Relaxed structures: Pm-3m LuMg(110) on Pnma Sr3GeO(100)

4 cells of LuMg(110) on 1 of Sr3GeO(100), with [001] along [001]; the film is strained by −3.9% and −4.0% in the plane and +1.6% along its normal. The learned potential PET-MAD placed the film on the substrate, for up to three pairs of terminations. DFT then relaxed up to 6 Å on each side of the interface, with the rest of the substrate held and the rest of the film rigid, and the same atoms of each slab alone.

The interface (14 Ge, 20 Lu, 20 Mg, 14 O and 42 Sr atoms), relaxed in r2SCAN+rVV10:
110
Lattice="7.1282 0 0 0 10.0686 0 0 0 51.2" pbc="T T F"
Sr 1.279 0.061 6.866
Sr 1.278 4.978 6.864
Sr 3.939 2.519 7.941
O 3.374 0.057 8.162
O 3.373 4.974 8.158
Sr 3.493 7.553 8.194
Ge 0.22 7.553 8.284
Ge 0.11 2.516 8.391
Sr 5.58 5.208 9.615
Sr 5.577 9.895 9.616
Sr 2.047 0.258 10.228
Sr 2.046 4.777 10.226
Ge 3.642 7.553 11.578
O 7.118 0.014 11.716
Sr 6.74 2.518 11.707
O 7.119 5.019 11.715
Sr 0.336 7.552 11.689
Ge 3.582 2.519 11.89
Sr 5.174 5.329 13.312
Sr 5.174 9.774 13.312
Sr 1.61 0.295 13.654
Sr 1.61 4.74 13.654
Ge 7.101 7.551 15.145
Sr 3.969 2.517 15.217
O 3.564 0 15.262
O 3.564 5.034 15.262
Sr 3.159 7.551 15.307
Ge 0.027 2.517 15.38
Sr 5.518 5.329 16.87
Sr 5.518 9.774 16.87
Sr 1.954 0.295 17.212
Sr 1.954 4.74 17.212
Ge 3.591 7.551 18.703
O 0 0 18.821
Sr 6.723 2.517 18.776
O 0 5.034 18.821
Ge 3.537 2.517 18.938
Sr 0.405 7.551 18.866
Sr 5.174 5.329 20.429
Sr 5.174 9.774 20.429
Sr 1.61 0.295 20.771
Sr 1.61 4.74 20.771
Sr 3.969 2.517 22.334
Ge 7.101 7.551 22.262
O 3.564 0 22.379
O 3.564 5.034 22.379
Sr 3.159 7.551 22.424
Ge 0.027 2.517 22.496
Sr 5.518 5.329 23.987
Sr 5.518 9.774 23.987
Sr 1.954 0.295 24.329
Sr 1.954 4.74 24.329
Ge 3.528 7.551 25.669
O 7.119 0.001 25.935
O 7.119 5.032 25.935
Sr 0.389 7.551 25.921
Sr 6.758 2.517 25.969
Ge 3.486 2.517 26.108
Sr 5.006 5.377 27.402
Sr 5.007 9.725 27.402
Sr 1.524 0.16 28.072
Sr 1.524 4.871 28.072
Ge 6.963 7.549 29.179
O 3.636 5.11 29.334
O 3.636 9.989 29.334
Sr 3.645 2.516 29.527
Ge 7.017 2.514 29.723
Sr 2.992 7.55 29.915
Sr 5.609 5.244 30.794
Sr 5.609 9.853 30.794
Lu 0.987 2.511 32.358
Mg 2.805 0.072 33.507
Lu 4.713 2.51 33.501
Mg 2.807 4.949 33.507
Lu 1.105 7.544 33.548
Lu 4.68 7.545 33.796
Mg 6.631 0.101 33.883
Mg 6.63 4.92 33.883
Mg 2.726 2.509 35.927
Mg 6.618 2.509 36.036
Lu 4.656 0.06 36.245
Lu 4.656 4.958 36.246
Mg 2.924 7.543 36.317
Mg 6.467 7.543 36.31
Lu 1.172 5.103 36.362
Lu 1.172 9.983 36.362
Lu 1.131 2.508 38.956
Lu 4.695 2.508 38.956
Mg 2.913 5.025 38.956
Mg 6.477 5.025 38.956
Lu 1.131 7.542 38.956
Lu 4.695 7.542 38.956
Mg 2.913 10.059 38.956
Mg 6.477 10.059 38.956
Mg 2.912 2.508 41.489
Mg 6.476 2.508 41.489
Mg 2.912 7.542 41.489
Mg 6.476 7.542 41.489
Lu 1.128 5.028 41.691
Lu 4.692 5.028 41.691
Lu 1.128 10.062 41.691
Lu 4.692 10.062 41.691
Lu 1.136 2.51 44.053
Lu 4.7 2.51 44.053
Lu 1.136 7.544 44.053
Lu 4.7 7.544 44.053
Mg 2.916 5.027 44.402
Mg 6.48 5.027 44.402
Mg 2.916 10.061 44.402
Mg 6.48 10.061 44.402

The strained slab of Pm-3m LuMg(110) alone (20 Lu and 20 Mg atoms), relaxed in r2SCAN+rVV10:
40
Lattice="7.1282 0 0 0 10.0686 0 0 0 24" pbc="T T F"
Mg 2.814 5.029 6.369
Mg 6.378 5.029 6.369
Mg 2.814 10.063 6.369
Mg 6.378 10.063 6.369
Lu 1.032 2.511 6.913
Lu 4.596 2.511 6.913
Lu 1.032 7.546 6.913
Lu 4.596 7.546 6.913
Lu 1.032 5.029 9.176
Lu 4.596 5.029 9.176
Lu 1.032 10.063 9.176
Lu 4.596 10.063 9.176
Mg 2.814 2.511 9.49
Mg 6.378 2.511 9.49
Mg 2.814 7.546 9.49
Mg 6.378 7.546 9.49
Lu 1.032 2.507 12.015
Lu 4.596 2.507 12.015
Mg 2.814 5.024 12.015
Mg 6.378 5.024 12.015
Lu 1.032 7.541 12.015
Lu 4.596 7.541 12.015
Mg 2.814 10.058 12.015
Mg 6.378 10.058 12.015
Mg 2.813 2.507 14.549
Mg 6.377 2.507 14.549
Mg 2.813 7.541 14.549
Mg 6.377 7.541 14.549
Lu 1.029 5.027 14.75
Lu 4.593 5.027 14.75
Lu 1.029 10.061 14.75
Lu 4.593 10.061 14.75
Lu 1.037 2.509 17.112
Lu 4.601 2.509 17.112
Lu 1.037 7.543 17.112
Lu 4.601 7.543 17.112
Mg 2.817 5.026 17.461
Mg 6.381 5.026 17.461
Mg 2.817 10.06 17.461
Mg 6.381 10.06 17.461

The interface (14 Ge, 20 Lu, 20 Mg, 14 O and 42 Sr atoms), relaxed in r2SCAN+rVV10:
110
Lattice="7.1282 0 0 0 10.0686 0 0 0 51.2" pbc="T T F"
Sr 1.11 0.029 6.825
Sr 6.179 5.039 6.768
Sr 3.781 2.507 7.985
O 4.014 5.009 8.001
Sr 3.358 7.479 7.963
O 3.233 10.053 8.074
Ge 0.01 2.479 8.317
Ge 0.103 7.492 8.289
Sr 5.468 9.826 9.584
Sr 1.79 4.812 9.831
Sr 5.325 5.294 9.998
Sr 1.973 0.207 10.161
Sr 6.764 2.494 11.634
Ge 3.589 7.576 11.569
O 0.009 5.019 11.698
Sr 0.384 7.553 11.7
O 7.096 10.065 11.69
Ge 3.527 2.583 11.755
Sr 5.174 5.329 13.278
Sr 5.174 9.774 13.278
Sr 1.61 0.295 13.619
Sr 1.61 4.74 13.619
Ge 7.101 7.551 15.11
O 3.564 0 15.228
Sr 3.969 2.517 15.183
O 3.564 5.034 15.228
Ge 0.027 2.517 15.345
Sr 3.159 7.551 15.273
Sr 5.518 5.329 16.836
Sr 5.518 9.774 16.836
Sr 1.954 0.295 17.178
Sr 1.954 4.74 17.178
Sr 6.723 2.517 18.741
Ge 3.591 7.551 18.669
O 0 0 18.786
O 0 5.034 18.786
Sr 0.405 7.551 18.831
Ge 3.537 2.517 18.903
Sr 5.174 5.329 20.394
Sr 5.174 9.774 20.394
Sr 1.61 0.295 20.736
Sr 1.61 4.74 20.736
Ge 7.101 7.551 22.227
O 3.564 0 22.344
Sr 3.969 2.517 22.299
O 3.564 5.034 22.344
Sr 3.159 7.551 22.389
Ge 0.027 2.517 22.461
Sr 5.518 5.329 23.952
Sr 5.518 9.774 23.952
Sr 1.954 0.295 24.294
Sr 1.954 4.74 24.294
Ge 3.608 7.504 25.786
Sr 6.8 2.52 25.898
O 0.008 5.045 25.858
Sr 0.329 7.571 25.948
O 0.037 10.065 25.863
Ge 3.579 2.508 25.956
Sr 5.146 9.904 27.425
Sr 1.847 4.853 27.576
Sr 5.278 5.209 27.816
Sr 1.744 0.177 28.04
Ge 7.04 2.567 29.277
Ge 7.126 7.575 29.251
O 3.829 0.004 29.402
O 3.264 5.066 29.431
Sr 3.713 2.616 29.873
Sr 3.461 7.561 29.888
Sr 5.944 10.058 30.735
Sr 1.048 5.04 30.795
Mg 3.683 5.019 33.449
Mg 3.592 10.052 33.478
Lu 5.43 2.493 33.737
Lu 5.429 7.547 33.727
Lu 1.885 2.526 33.761
Lu 1.884 7.514 33.79
Mg 0.171 10.053 33.795
Mg 0.032 5.019 33.901
Lu 1.914 5.024 36.322
Lu 5.372 5.022 36.304
Lu 1.902 10.056 36.294
Lu 5.422 10.058 36.279
Mg 0.086 2.518 36.372
Mg 3.657 2.494 36.4
Mg 0.078 7.528 36.378
Mg 3.665 7.552 36.406
Lu 1.872 2.505 39.032
Lu 5.436 2.505 39.032
Mg 0.09 5.023 39.032
Mg 3.654 5.023 39.032
Lu 1.872 7.54 39.032
Lu 5.436 7.54 39.032
Mg 0.09 10.057 39.032
Mg 3.654 10.057 39.032
Mg 0.088 2.505 41.565
Mg 3.652 2.505 41.565
Mg 0.088 7.54 41.565
Mg 3.652 7.54 41.565
Lu 1.869 5.025 41.767
Lu 5.433 5.025 41.767
Lu 1.869 10.059 41.767
Lu 5.433 10.059 41.767
Lu 1.877 2.507 44.129
Lu 5.441 2.507 44.129
Lu 1.877 7.541 44.129
Lu 5.441 7.541 44.129
Mg 0.092 5.024 44.478
Mg 3.656 5.024 44.478
Mg 0.092 10.058 44.478
Mg 3.656 10.058 44.478
